Relaxed surfaces of Al3B19N16 (P-3m1)

Miller indices refer to the conventional cell with roughly a = 5.0 Å, c = 34.9 Å. A slab's termination, or an adsorbate's site, needn't be the most stable one. Unless it was free, the lattice is the bulk crystal's, which may come from another functional.

A (0001) slab (6 Al, 38 B and 32 N atoms), relaxed in r2SCAN:
76
Lattice="5.0063 0 0 -2.5031 4.3356 0 0 0 45.8752" pbc="T T F"
B 1.252 0.723 6.95
B 3.755 0.723 6.95
N 0 1.445 6.948
N 2.503 1.445 6.948
B 0 2.89 6.95
B 2.503 2.89 6.95
N -1.252 3.613 6.948
N 1.252 3.613 6.948
N 1.252 0.723 10.392
N 3.755 0.723 10.392
B 0 1.445 10.392
B 2.503 1.445 10.392
N 0 2.89 10.392
N 2.503 2.89 10.392
B -1.252 3.613 10.392
B 1.252 3.613 10.392
B 1.252 0.723 13.837
B 3.755 0.723 13.837
N 0 1.445 13.837
N 2.503 1.445 13.837
B 0 2.89 13.837
B 2.503 2.89 13.837
N -1.252 3.613 13.837
N 1.252 3.613 13.837
N 1.252 0.723 17.284
N 3.755 0.723 17.284
B 0 1.445 17.286
B 2.503 1.445 17.285
N 0 2.89 17.287
N 2.503 2.89 17.284
B -1.252 3.613 17.286
B 1.252 3.613 17.286
Al 0 0 21.215
Al 2.503 1.445 21.215
Al 0 2.89 21.211
B 1.669 0 22.938
B 3.337 0 22.938
B -0.834 1.445 22.938
B 0.834 1.445 22.938
B -1.669 2.89 22.938
B 1.669 2.89 22.938
Al 0 0 24.661
Al 2.503 1.445 24.664
Al 0 2.89 24.66
B 1.251 0.723 28.589
B 3.755 0.723 28.589
N 0 1.445 28.591
N 2.503 1.445 28.588
B 0 2.89 28.59
B 2.503 2.891 28.589
N -1.252 3.613 28.591
N 1.252 3.613 28.591
N 1.252 0.723 32.038
N 3.755 0.723 32.038
B 0 1.445 32.038
B 2.503 1.445 32.038
N 0 2.89 32.038
N 2.503 2.89 32.038
B -1.252 3.613 32.038
B 1.252 3.613 32.038
B 1.252 0.723 35.483
B 3.755 0.723 35.483
N 0 1.445 35.483
N 2.503 1.445 35.483
B 0 2.89 35.483
B 2.503 2.89 35.483
N -1.252 3.613 35.483
N 1.252 3.613 35.483
N 1.252 0.723 38.927
N 3.755 0.723 38.927
B 0 1.445 38.925
B 2.503 1.445 38.925
N 0 2.89 38.927
N 2.503 2.89 38.927
B -1.252 3.613 38.925
B 1.252 3.613 38.925
